Relaxed structures from a DFT study of these cases:
- a regular As-As bond with added 2 H near the interface of Al2O3 on As-terminated In0.5Ga0.5As(001)
- a regular As-As bond near the interface of Al2O3 on As-terminated In0.5Ga0.5As(001)

They can include metastable forms and reference structures, such as a clean host or a free molecule. Learned potentials proposed many of the starting structures, and made any amorphous part.

A periodic cell (Al58As56Ga24H6In24O81), relaxed in r2SCAN:
249
Lattice="11.849 0 0 0 11.7451 0 -0.5169 -0.4714 31.2563" pbc="T T T"
As 0.941 0.752 0.236
As 7.938 2.075 0.222
As 4.147 4.726 0.211
As 8.132 7.752 0.263
As 10.689 4.883 0.41
H 5.256 5.755 0.368
As 0.711 6.546 0.497
As 3.491 9.381 0.644
As 9.618 9.717 0.635
In -0.017 2.789 1.561
In 5.818 8.744 1.557
Ga 2.676 11.5 1.605
Ga 8.54 0.029 1.74
In 5.745 2.973 1.683
Ga 2.653 5.75 1.912
Ga 9.034 5.972 1.869
In 11.72 8.65 1.885
As 4.135 1.337 3.017
As 10.106 1.419 3.102
As 7.418 4.445 3.113
As 4.216 7.224 3.191
As 7.278 10.201 3.213
As 1.446 4.148 3.301
As 1.425 10.17 3.311
As 10.172 7.321 3.518
In 5.689 -0.043 4.645
Ga 8.723 2.864 4.579
Ga 2.883 2.762 4.677
In 5.754 5.753 4.696
Ga 2.841 8.679 4.682
In 11.617 11.665 4.668
In 11.755 5.681 4.783
Ga 8.689 8.79 4.768
As 1.452 1.342 6.128
As 7.357 1.399 6.086
As 4.206 4.24 6.168
As 10.058 4.265 6.163
As 1.492 7.223 6.175
As 7.33 7.262 6.163
As 4.159 10.195 6.152
As 10.075 10.221 6.205
Ga 2.79 -0.106 7.625
Ga 8.707 -0.048 7.604
In 11.718 2.826 7.609
Ga 2.839 5.743 7.606
Ga 8.718 5.792 7.608
In 5.763 8.741 7.639
In 11.708 8.703 7.62
In 5.804 2.814 7.653
As 4.172 1.355 9.105
As 10.104 1.368 9.068
As 1.449 4.324 9.081
As 7.373 4.332 9.102
As 4.185 7.216 9.066
As 10.087 7.249 9.092
As 1.444 10.181 9.104
As 7.373 10.219 9.088
Ga 2.817 2.865 10.542
Ga 8.769 2.856 10.514
Ga 2.83 8.68 10.516
In -0.167 -0.093 10.568
In 5.777 -0.1 10.589
In -0.168 5.772 10.566
In 5.753 5.779 10.585
Ga 8.736 8.752 10.56
As 1.427 1.427 11.994
As 7.395 1.429 11.988
As 10.121 4.254 12.033
As 1.433 7.276 11.995
As 7.351 7.277 12.018
As 4.222 10.088 12.005
As 4.161 4.31 12.073
As 10.095 10.209 12.068
Ga 2.834 -0.108 13.304
Ga 8.713 5.757 13.394
Ga 8.741 0.013 13.493
In 5.834 2.86 13.519
Ga 2.744 5.809 13.48
In -0.104 8.753 13.517
In -0.122 2.847 13.595
In 5.814 8.702 13.616
As 4.225 1.238 14.784
As 10.134 7.132 14.824
As 1.476 10.364 14.883
As 7.367 4.415 14.995
As 4.088 7.211 15.011
As 7.472 10.273 14.982
As 10.119 1.39 15.088
As 1.47 4.356 15.054
Ga 2.918 2.684 16.246
Ga 9.017 8.756 16.27
Ga 2.817 8.893 16.322
In 5.654 -0.189 16.456
Ga 8.733 2.971 16.455
In -0.268 5.743 16.522
In 5.614 5.683 16.547
In -0.119 -0.113 16.602
H 6.089 8.784 17.03
As 7.053 7.714 17.455
As 0.787 7.968 17.514
H 8.46 0.379 17.75
As 7.346 1.41 17.763
As 1.326 1.767 17.81
As 4.597 3.554 17.763
As 10.751 9.522 17.941
As 4.131 10.09 18.075
As 9.977 4.473 18.237
H 3.068 11.171 18.154
H 1.175 7.752 18.961
Al 2.925 3.917 19.392
Al -0.134 3.618 19.786
O 1.367 4.68 19.764
O 6.839 5.875 19.822
O 9.528 11.428 19.768
Al 6.897 7.812 19.9
Al 8.601 5.684 19.962
O 6.851 9.584 20.121
Al 1.572 1.059 20.157
Al 7.416 1.719 20.198
O 4.405 0.379 20.346
O -0.056 1.861 20.252
O 8.745 7.459 20.406
O 9.093 2.267 20.534
O 3.783 5.122 20.549
Al 8.233 10.619 20.537
Al 5.503 10.796 20.549
Al 10.32 0.956 20.562
O 2.714 2.51 20.72
O 6.066 2.789 20.718
Al 4.467 1.983 20.813
O 7.022 0.133 20.909
Al 5.429 5.718 20.869
Al 2.098 5.821 21.038
O 5.41 7.494 21.052
O 1.221 -0.227 21.258
O 2.604 7.499 21.405
O 11.085 3.903 21.511
O 8.684 4.933 21.585
O 0.349 6.399 21.593
Al 9.815 8.215 21.668
O -0.346 8.883 21.859
O 9.048 9.82 21.897
Al 9.326 3.317 21.98
Al 4.109 8.296 22.002
O 4.69 10.016 21.995
O 10.47 0.615 22.321
O 6.205 5.121 22.407
Al 1.051 7.83 22.401
Al 0.638 10.372 22.383
O 4.399 2.659 22.529
Al 6.168 3.322 22.477
O 1.933 4.748 22.501
O 7.779 2.53 22.643
Al 0.127 4.978 22.581
Al 2.673 3.186 22.717
Al 7.897 5.873 22.914
O 9.261 7.127 22.993
O 1.91 9.36 23.047
Al 9.715 10.781 23.24
Al 11.395 1.78 23.319
O 1.219 2.369 23.285
O 10.101 2.96 23.625
Al 4.771 10.954 23.562
O 5.869 0.726 23.738
O 4.086 7.69 23.708
O 11.399 10.664 23.849
O 8.444 -0.023 24.01
Al 7.458 1.443 24.004
O 3.514 0.49 24.107
O 1.215 7.26 24.096
O 7.069 7.015 24.241
O 6.103 3.134 24.322
O 11.412 5.139 24.287
Al 4.61 1.925 24.422
O 8.303 4.817 24.365
O 6.107 9.975 24.357
O 9.032 9.396 24.54
O 3.185 3.276 24.608
Al 8.789 7.673 24.633
Al 2.56 8.529 24.566
Al 5.368 7.152 24.781
O 3.743 9.941 24.843
Al 9.946 4.244 24.866
O -0.058 1.366 25.009
Al 7.685 10.408 24.958
Al 6.671 4.615 25.106
Al 1.502 2.368 25.191
O 5.097 5.449 25.268
Al 0.805 6.014 25.308
Al -0.146 -0.322 25.409
Al 3.001 -0.321 25.663
O 7.881 1.632 25.796
Al 3.586 4.582 25.8
O 2.47 5.874 25.934
O 9.543 6.927 25.974
Al 5.289 9.818 25.98
O 1.343 10.718 25.955
O 0.952 3.678 26.212
O 2.434 1.282 26.268
O 4.915 1.954 26.252
O 5.305 8.059 26.31
O 2.224 8.41 26.327
O 9.847 3.414 26.419
O 10.296 -0.005 26.481
Al 9.509 1.624 26.588
O 7.078 10.221 26.593
Al 6.537 2.307 26.742
O 6.817 4.07 26.75
O 0.288 6.661 26.888
O 4.397 11.091 26.868
Al 10.589 7.502 27.234
O 11.134 9.206 27.262
Al 1.126 9.523 27.349
O 3.482 3.826 27.446
Al 3.476 2.007 27.525
Al 2.127 6.947 27.467
Al 1.084 3.634 27.957
Al 5.191 7.587 28.045
Al 10.598 10.775 27.988
O 3.818 6.496 28.246
Al 9.674 3.68 28.268
Al 6.744 4.818 28.347
Al 7.66 9.99 28.258
O 9.357 1.905 28.356
O 6.874 1.986 28.407
O 6.576 6.552 28.431
O 8.38 8.442 28.38
O 0.431 11.092 28.389
O 1.822 2.103 28.598
Al 4.727 11.191 28.634
O 11.33 4.072 28.667
O 1.663 5.257 28.7
O 1.755 8.407 28.667
O 9.022 11.087 28.713
O 8.454 4.88 28.759
O 10.332 6.729 28.834
O 4.685 9.129 28.773
O 4.426 1.31 28.895
Al 3.597 4.862 28.97
O 6.52 11.147 29.012
Al 8.432 6.835 29.093
Al 7.98 0.782 29.192
O 5.405 4.064 29.202
O 2.946 11.006 29.16
Al 1.528 0.433 29.337
Al -0.11 5.69 29.365
Al 3.043 9.247 29.579
Al 5.652 2.322 29.684
H 9.526 9.438 30.461

A periodic cell (Al58As56Ga24H6In24O81), relaxed in r2SCAN:
249
Lattice="11.849 0 0 0 11.7451 0 -0.5169 -0.4714 31.2563" pbc="T T T"
As 0.952 0.753 0.238
As 7.936 2.069 0.222
As 4.149 4.725 0.208
As 8.137 7.754 0.264
As 10.694 4.878 0.411
H 5.259 5.753 0.364
As 0.717 6.543 0.501
As 3.498 9.377 0.64
As 9.625 9.717 0.638
In -0.009 2.788 1.568
In 5.823 8.744 1.564
Ga 2.686 11.496 1.61
Ga 8.546 0.027 1.748
In 5.75 2.973 1.69
Ga 2.662 5.746 1.917
Ga 9.042 5.971 1.871
In 11.728 8.649 1.892
As 4.144 1.334 3.026
As 10.115 1.416 3.111
As 7.428 4.443 3.12
As 4.225 7.222 3.2
As 7.287 10.198 3.222
As 1.455 4.146 3.31
As 1.435 10.167 3.319
As 10.18 7.317 3.523
Ga 8.734 2.862 4.591
In 5.7 -0.045 4.657
Ga 2.894 2.76 4.689
In 5.766 5.752 4.708
Ga 2.852 8.677 4.695
In 11.629 11.663 4.68
In 11.766 5.681 4.795
Ga 8.701 8.786 4.78
As 1.465 1.339 6.143
As 7.37 1.396 6.101
As 4.219 4.236 6.182
As 10.072 4.262 6.178
As 1.503 7.22 6.19
As 7.344 7.258 6.178
As 4.173 10.192 6.168
As 10.089 10.216 6.219
Ga 2.804 -0.109 7.644
Ga 8.721 -0.053 7.622
In -0.117 2.825 7.627
Ga 2.853 5.74 7.624
Ga 8.733 5.789 7.627
In 11.721 8.701 7.641
In 5.818 2.81 7.672
In 5.779 8.738 7.657
As 4.188 1.349 9.128
As 10.121 1.363 9.085
As 1.464 4.32 9.103
As 7.388 4.328 9.122
As 4.201 7.212 9.085
As 10.103 7.244 9.116
As 1.46 10.177 9.126
As 7.391 10.213 9.11
Ga 8.786 2.85 10.535
Ga 2.85 8.676 10.542
In -0.154 -0.097 10.591
In 5.788 -0.114 10.615
Ga 2.833 2.861 10.569
In -0.148 5.771 10.594
In 5.77 5.777 10.607
Ga 8.754 8.747 10.59
As 1.446 1.416 12.02
As 7.412 1.418 12.004
As 1.458 7.272 12.025
As 7.359 7.278 12.047
As 4.238 10.075 12.041
As 10.139 4.249 12.056
As 4.175 4.314 12.1
As 10.12 10.201 12.1
Ga 2.848 -0.118 13.341
Ga 8.732 5.76 13.412
Ga 8.747 -0.002 13.518
In 5.846 2.848 13.528
Ga 2.772 5.819 13.528
In -0.096 2.845 13.619
In -0.063 8.759 13.555
In 5.823 8.685 13.671
As 4.263 1.214 14.807
As 10.162 7.132 14.838
As 1.53 10.342 14.949
As 7.382 4.399 15
As 7.477 10.271 15.019
As 10.142 1.379 15.097
As 1.502 4.348 15.09
As 4.093 7.213 15.098
Ga 2.939 2.637 16.261
Ga 9.034 8.752 16.281
Ga 8.754 2.962 16.447
In 5.625 -0.243 16.529
In -0.243 5.754 16.54
Ga 2.867 8.931 16.491
In -0.102 -0.127 16.617
In 5.66 5.665 16.578
H 6.074 8.759 17.134
As 7.092 7.7 17.46
As 0.793 7.972 17.579
H 8.462 0.368 17.731
As 7.356 1.405 17.732
As 1.303 1.803 17.813
As 4.585 3.519 17.835
As 10.751 9.526 17.968
As 9.951 4.491 18.227
As 4.045 10.256 18.196
H 1.123 7.728 19.035
Al 2.829 3.936 19.346
H 3.894 0.221 19.406
O 9.496 -0.295 19.781
Al -0.194 3.661 19.793
O 1.309 4.722 19.765
O 6.82 5.862 19.84
Al 6.907 7.779 19.893
Al 8.585 5.667 19.969
Al 1.476 1.1 20.147
O 6.901 9.53 20.143
O 4.442 0.493 20.221
Al 7.417 1.702 20.15
O -0.12 1.899 20.243
O 8.752 7.432 20.416
Al 5.504 10.696 20.415
O 3.75 5.117 20.536
Al 10.284 0.972 20.579
O 9.063 2.277 20.551
Al 8.223 10.614 20.552
Al 4.46 2.186 20.667
O 2.653 2.521 20.705
O 6.121 2.813 20.701
O 6.955 0.111 20.835
Al 5.397 5.726 20.878
Al 2.076 5.833 21.042
O 5.391 7.501 21.046
O 1.198 -0.191 21.258
O 2.587 7.51 21.396
O 11.055 3.926 21.523
O 8.659 4.93 21.596
O 0.329 6.416 21.606
Al 9.814 8.212 21.666
O -0.352 8.902 21.853
O 9.05 9.822 21.906
O 4.66 10.069 21.931
Al 9.303 3.322 21.999
Al 4.09 8.325 21.975
O 10.457 0.629 22.332
O 4.393 2.691 22.446
O 6.183 5.128 22.413
Al 1.041 7.85 22.394
Al 0.629 10.39 22.376
Al 6.17 3.323 22.47
O 1.913 4.752 22.498
Al 0.109 4.992 22.59
O 7.775 2.535 22.673
Al 2.661 3.185 22.692
Al 7.881 5.886 22.914
O 9.265 7.127 22.996
O 1.911 9.382 23.028
Al 9.713 10.78 23.249
Al 11.381 1.793 23.33
O 1.206 2.376 23.281
Al 4.77 10.97 23.531
O 10.095 2.977 23.64
O 5.858 0.738 23.72
O 4.082 7.716 23.685
O 11.399 10.674 23.85
O 8.432 -0.026 24.007
Al 7.449 1.44 24.012
O 3.506 0.505 24.083
O 1.207 7.288 24.092
O 7.064 7.041 24.225
O 6.07 3.142 24.312
O 11.402 5.158 24.296
O 6.099 9.983 24.33
Al 4.603 1.931 24.418
O 8.283 4.831 24.371
O 9.035 9.398 24.543
O 3.19 3.278 24.583
Al 8.79 7.674 24.632
Al 2.557 8.549 24.554
Al 5.361 7.165 24.759
O 3.739 9.959 24.819
Al 9.931 4.266 24.876
Al 7.676 10.4 24.945
O -0.062 1.375 25.014
Al 6.649 4.613 25.1
Al 1.499 2.375 25.181
O 5.086 5.464 25.255
Al 0.797 6.042 25.301
Al -0.148 -0.313 25.411
Al 2.999 -0.309 25.646
O 7.871 1.637 25.798
Al 3.576 4.59 25.783
O 2.461 5.882 25.92
O 1.344 10.726 25.948
O 9.543 6.927 25.973
Al 5.278 9.826 25.959
O 4.913 1.949 26.246
O 0.955 3.679 26.208
O 2.435 1.291 26.254
O 5.293 8.068 26.291
O 2.229 8.422 26.318
O 9.836 3.424 26.424
O 10.291 0.003 26.478
Al 9.504 1.633 26.588
O 7.066 10.217 26.577
Al 6.528 2.31 26.748
O 6.799 4.073 26.745
O 0.288 6.678 26.886
O 4.389 11.094 26.854
Al 10.585 7.511 27.237
O 11.133 9.215 27.258
Al 1.128 9.533 27.344
O 3.485 3.832 27.43
Al 3.473 2.013 27.517
Al 2.126 6.958 27.458
Al 1.078 3.637 27.951
Al 5.185 7.594 28.027
Al 10.596 10.783 27.985
O 3.814 6.501 28.234
Al 7.656 9.992 28.244
Al 9.668 3.684 28.273
Al 6.736 4.825 28.341
O 9.353 1.909 28.356
O 6.871 1.996 28.413
O 6.57 6.561 28.42
O 8.384 8.444 28.367
O 0.43 11.102 28.382
O 1.822 2.107 28.59
Al 4.724 11.195 28.621
O 11.327 4.076 28.663
O 1.662 5.257 28.695
O 1.756 8.415 28.66
O 9.017 11.089 28.706
O 8.446 4.886 28.756
O 10.332 6.731 28.834
O 4.684 9.134 28.761
O 4.424 1.315 28.886
Al 3.592 4.866 28.959
O 6.517 11.152 28.995
Al 8.429 6.84 29.089
Al 7.973 0.783 29.191
O 5.398 4.071 29.197
O 2.946 11.01 29.154
Al 1.529 0.438 29.335
Al -0.111 5.691 29.368
Al 3.045 9.251 29.575
Al 5.643 2.329 29.686
H 9.533 9.44 30.463

A periodic cell (Al58As56Ga24H6In24O81, charge +2), relaxed in r2SCAN:
249
Lattice="11.849 0 0 0 11.7451 0 -0.5169 -0.4714 31.2563" pbc="T T T"
As 0.896 0.722 0.231
As 4.136 4.717 0.24
As 7.962 2.075 0.283
As 8.104 7.748 0.269
As 10.64 4.842 0.421
H 5.248 5.735 0.441
As 0.666 6.506 0.533
As 3.45 9.347 0.657
As 9.588 9.704 0.655
In 11.791 2.755 1.565
In 5.779 8.728 1.563
Ga 2.627 11.467 1.606
In 5.71 2.933 1.702
Ga 8.515 0.004 1.766
Ga 2.613 5.72 1.93
Ga 8.989 5.944 1.866
In 11.675 8.618 1.895
As 4.082 1.304 3.008
As 10.074 1.393 3.118
As 7.374 4.42 3.111
As 4.172 7.202 3.194
As 7.236 10.177 3.217
As 1.401 4.112 3.303
As 1.377 10.139 3.307
As 10.118 7.291 3.518
Ga 8.674 2.839 4.566
In 5.632 11.671 4.63
Ga 2.833 2.723 4.667
In 5.702 5.719 4.681
Ga 2.785 8.649 4.667
In 11.57 11.623 4.661
In 11.7 5.645 4.764
Ga 8.634 8.756 4.758
As 1.404 1.296 6.115
As 7.299 1.373 6.064
As 4.15 4.21 6.149
As 7.271 7.229 6.147
As 4.092 10.171 6.132
As 9.999 4.24 6.15
As 1.429 7.194 6.153
As 10.017 10.188 6.191
Ga 8.643 -0.077 7.566
In 5.747 2.785 7.621
In 11.655 2.78 7.557
Ga 2.775 5.711 7.562
Ga 8.652 5.76 7.58
In 5.687 8.708 7.588
In 11.64 8.664 7.588
Ga 2.731 11.601 7.612
As 10.036 1.341 9.03
As 1.385 4.279 9.022
As 4.115 7.187 9.024
As 7.286 10.191 9.032
As 4.112 1.334 9.081
As 7.306 4.303 9.082
As 10.011 7.22 9.068
As 1.373 10.135 9.085
In 5.722 -0.12 10.538
In 11.605 -0.126 10.511
Ga 2.75 2.846 10.485
Ga 8.707 2.823 10.468
In 11.603 5.701 10.483
In 5.679 5.762 10.533
Ga 2.752 8.623 10.473
Ga 8.621 8.72 10.487
As 1.351 1.414 11.929
As 1.373 7.153 11.933
As 4.146 10.067 11.933
As 7.34 1.405 11.96
As 10.046 4.221 11.998
As 4.09 4.294 12.034
As 7.267 7.246 11.993
As 9.966 10.188 11.979
Ga 2.757 -0.129 13.196
Ga 8.625 5.706 13.348
In 11.561 8.605 13.287
In 5.79 2.879 13.444
Ga 8.678 -0.008 13.455
In -0.196 2.811 13.529
Ga 2.668 5.726 13.477
In 5.708 8.69 13.536
As 1.23 10.285 14.562
As 4.163 1.246 14.68
As 10.022 7.095 14.773
As 7.374 10.25 14.921
As 7.29 4.408 14.995
As 3.97 7.237 14.962
As 10.054 1.406 15.091
As 1.366 4.246 15.098
Ga 2.483 8.871 16.039
Ga 2.896 2.609 16.244
Ga 8.899 8.755 16.175
In 5.761 0.012 16.344
In -0.263 11.432 16.39
Ga 8.663 2.971 16.48
In 5.498 5.731 16.476
In 11.478 5.72 16.465
As 0.644 7.955 17.444
As 7.136 7.59 17.481
As 3.578 10.603 17.464
As 1.918 0.658 17.663
As 4.582 3.569 17.691
H 8.138 6.477 17.749
H 8.472 0.387 17.8
As 7.366 1.421 17.895
As 10.603 9.483 17.868
As 10.004 4.485 18.289
H 1.144 7.814 18.866
H 3.595 10.114 18.899
Al 3.058 3.977 19.414
O 9.683 -0.226 19.748
O 1.447 4.669 19.762
O 0.064 1.961 19.918
Al -0.12 3.757 19.89
O 6.878 5.935 19.888
Al 6.955 7.882 19.932
Al 8.64 5.739 19.996
Al 1.619 1.041 20.068
O 6.931 9.684 20.114
O 4.638 0.325 20.329
Al 7.51 1.79 20.382
O 2.818 2.419 20.392
O 8.791 7.517 20.438
Al 10.463 1.072 20.518
Al 8.407 10.671 20.493
O 9.202 2.361 20.55
O 3.846 5.177 20.556
O 6.065 2.793 20.743
Al 4.489 1.934 20.81
Al 5.767 10.892 20.836
Al 5.471 5.803 20.918
O 7.255 0.172 21.082
Al 2.157 5.847 21.051
O 5.445 7.588 21.064
O 1.217 -0.143 21.253
O 2.663 7.529 21.411
O 11.196 3.864 21.618
O 8.759 4.982 21.626
O 0.411 6.401 21.605
Al 9.885 8.245 21.697
O -0.268 8.908 21.848
O 9.156 9.871 21.878
Al 9.373 3.357 22.046
Al 4.145 8.352 22.061
O 4.788 10.059 22.093
O 10.582 0.77 22.288
O 6.232 5.162 22.43
Al 1.114 7.866 22.399
Al 0.693 10.417 22.383
O 4.341 2.696 22.497
Al 6.144 3.364 22.485
O 2.016 4.801 22.533
O 7.785 2.562 22.597
Al 0.206 5.017 22.66
Al 2.747 3.311 22.997
Al 7.937 5.92 22.955
O 9.327 7.168 23.019
O 1.99 9.408 23.031
Al 9.753 10.835 23.244
Al 11.433 1.878 23.387
O 1.27 2.465 23.4
O 5.898 0.78 23.716
O 10.101 3.023 23.705
O 4.13 7.72 23.744
Al 4.808 10.993 23.663
O 11.438 10.726 23.824
O 8.501 0.047 24.011
Al 7.491 1.499 24.011
O 1.251 7.321 24.099
O 3.559 0.526 24.187
O 7.115 7.105 24.221
O 6.12 3.16 24.313
O -0.383 5.182 24.345
O 8.311 4.861 24.408
O 6.171 10.066 24.432
Al 4.666 1.934 24.514
O 9.084 9.464 24.533
Al 8.834 7.739 24.647
Al 2.604 8.578 24.6
O 3.283 3.323 24.726
Al 5.428 7.196 24.817
Al 9.968 4.324 24.947
O 3.794 9.967 24.893
Al 7.762 10.488 25.015
O -0.036 1.381 25.053
Al 6.695 4.608 25.157
Al 1.502 2.357 25.319
O 5.152 5.494 25.313
Al 0.824 6.125 25.348
Al -0.13 -0.317 25.427
Al 3.041 -0.309 25.737
O 7.908 1.664 25.814
Al 3.644 4.649 25.907
O 1.373 10.724 25.944
O 2.475 5.893 25.965
O 9.593 6.961 25.968
Al 5.367 9.854 26.052
O 2.48 1.288 26.35
O 4.976 1.956 26.311
O 0.974 3.661 26.313
O 5.367 8.095 26.347
O 2.255 8.425 26.349
O 10.309 0.014 26.498
O 9.867 3.457 26.477
Al 9.543 1.66 26.624
O 7.16 10.259 26.644
Al 6.588 2.301 26.826
O 6.832 4.066 26.794
O 0.3 6.723 26.927
O 4.447 11.109 26.923
Al 10.581 7.552 27.282
O 11.158 9.248 27.28
Al 1.151 9.542 27.368
O 3.54 3.852 27.513
Al 2.147 6.967 27.523
Al 3.518 2.032 27.608
Al 1.114 3.654 28.047
Al 10.645 10.818 28.024
Al 5.224 7.609 28.082
Al 9.71 3.693 28.345
O 3.855 6.509 28.262
Al 7.729 9.997 28.311
O 9.404 1.915 28.393
Al 6.775 4.837 28.389
O 6.61 6.573 28.446
O 8.456 8.44 28.367
O 0.491 11.128 28.378
O 6.93 1.997 28.482
O 1.88 2.131 28.674
O 11.365 4.093 28.737
O 1.69 5.306 28.732
O 1.782 8.436 28.688
Al 4.776 11.205 28.698
O 8.483 4.902 28.788
O 4.715 9.146 28.811
O 9.079 11.099 28.771
O 10.358 6.745 28.867
O 4.485 1.326 28.951
Al 3.643 4.891 29.036
Al 8.461 6.846 29.13
O 6.573 11.143 29.061
O 2.991 11.032 29.211
Al 8.03 0.784 29.264
O 5.452 4.087 29.264
Al 1.564 0.449 29.385
Al -0.081 5.726 29.4
Al 3.067 9.268 29.613
Al 5.699 2.346 29.757
H 9.507 9.434 30.487
